Relaxed structures from a DFT study of gaseous RhCp(py); name: (cyclopentadienyl)(pyridine)rhodium

They can include metastable forms and fragments. An ion may have rearranged or come apart. Learned potentials proposed many of the starting structures.

The neutral form of RhCp(py) (10 C, 10 H, 1 N and 1 Rh atoms, singlet), relaxed in ωB97X-D3(BJ):
22
pbc="F F F"
Rh -0.05 0.105 -0.159
C 0.968 2.063 -0.295
C 1.95 1.031 -0.064
C 1.909 0.152 -1.174
C 0.92 0.647 -2.1
C 0.387 1.856 -1.578
H 0.759 2.897 0.374
H 2.598 0.943 0.806
H 2.514 -0.743 -1.307
H 0.668 0.194 -3.058
H -0.376 2.478 -2.045
C -0.453 -1.491 2.231
C -0.877 -0.141 1.774
C -1.908 -0.139 0.758
C -1.719 -1.16 -0.217
C -0.538 -1.948 0.035
N -0.289 -2.418 1.376
H -0.344 -1.716 3.301
H -0.867 0.678 2.498
H -2.708 0.601 0.697
H -2.344 -1.253 -1.108
H -0.202 -2.638 -0.744

The cation of RhCp(py) (10 C, 10 H, 1 N and 1 Rh atoms, charge +1, doublet), relaxed in ωB97X-D3(BJ):
22
pbc="F F F"
Rh 0.506 1.1 0.589
C 1.513 0.886 2.572
C 0.525 -0.105 2.352
C -0.768 0.568 2.218
C -0.551 1.961 2.357
C 0.864 2.159 2.467
H 2.581 0.718 2.709
H 0.679 -1.184 2.34
H -1.729 0.07 2.089
H -1.308 2.743 2.304
H 1.36 3.127 2.539
C 0.847 -1.16 -1.352
C 0.578 -1.989 -2.434
C -0.593 -1.785 -3.163
C -1.455 -0.757 -2.781
C -1.116 0.029 -1.686
N 0.017 -0.167 -0.988
H 1.75 -1.285 -0.75
H 1.281 -2.783 -2.695
H -0.834 -2.422 -4.019
H -2.384 -0.561 -3.32
H -1.763 0.841 -1.348

The anion of RhCp(py) (10 C, 10 H, 1 N and 1 Rh atoms, charge -1, doublet), relaxed in ωB97X-D3(BJ):
22
pbc="F F F"
Rh 0.134 0.307 -0.166
C 1.818 1.919 -0.081
C 2.249 0.834 -0.899
C 1.398 0.76 -2.047
C 0.421 1.795 -1.923
C 0.677 2.506 -0.712
H 2.282 2.248 0.849
H 3.099 0.181 -0.695
H 1.493 0.058 -2.876
H -0.375 2.014 -2.636
H 0.109 3.36 -0.34
C -0.917 -0.919 2.381
C -1.36 -0.129 1.258
C -1.575 -0.821 -0.02
C -1.214 -2.233 0.009
C -0.725 -2.824 1.137
N -0.593 -2.181 2.362
H -0.851 -0.418 3.36
H -1.918 0.781 1.508
H -2.384 -0.525 -0.701
H -1.337 -2.834 -0.899
H -0.431 -3.88 1.13

The neutral form of Rh(py) (5 C, 5 H, 1 N and 1 Rh atoms, doublet), relaxed in ωB97X-D3(BJ):
12
pbc="F F F"
Rh -0.473 -0.119 1.813
C -0.995 0.938 -0.611
C -1.174 -0.424 -0.316
C -0.051 -1.197 0.098
C 1.162 -0.475 0.287
C 1.206 0.89 -0.048
N 0.174 1.588 -0.537
H -1.845 1.521 -0.957
H -2.133 -0.891 -0.5
H -0.082 -2.28 0.125
H 2.071 -0.983 0.584
H 2.141 1.432 0.063

The cation of Rh(py) (5 C, 5 H, 1 N and 1 Rh atoms, charge +1, triplet), relaxed in ωB97X-D3(BJ):
12
pbc="F F F"
Rh 2.508 -2.076 0.835
C -0.174 -1.27 -0.228
C -1.226 -0.448 -0.583
C -1.11 0.918 -0.369
C 0.057 1.415 0.195
C 1.067 0.532 0.525
N 0.955 -0.791 0.318
H -0.227 -2.343 -0.38
H -2.118 -0.879 -1.02
H -1.918 1.588 -0.64
H 0.192 2.473 0.379
H 1.993 0.881 0.967

The anion of Rh(py) (5 C, 5 H, 1 N and 1 Rh atoms, charge -1, singlet), relaxed in ωB97X-D3(BJ):
12
pbc="F F F"
Rh 0.044 -0.561 2.15
C -0.997 0.944 -0.765
C -1.222 -0.348 -0.39
C -0.179 -1.13 0.238
C 1.089 -0.441 0.411
C 1.149 0.931 0.007
N 0.185 1.613 -0.571
H -1.786 1.523 -1.241
H -2.192 -0.8 -0.585
H -0.214 -2.213 0.109
H 2.033 -0.983 0.483
H 2.09 1.466 0.154
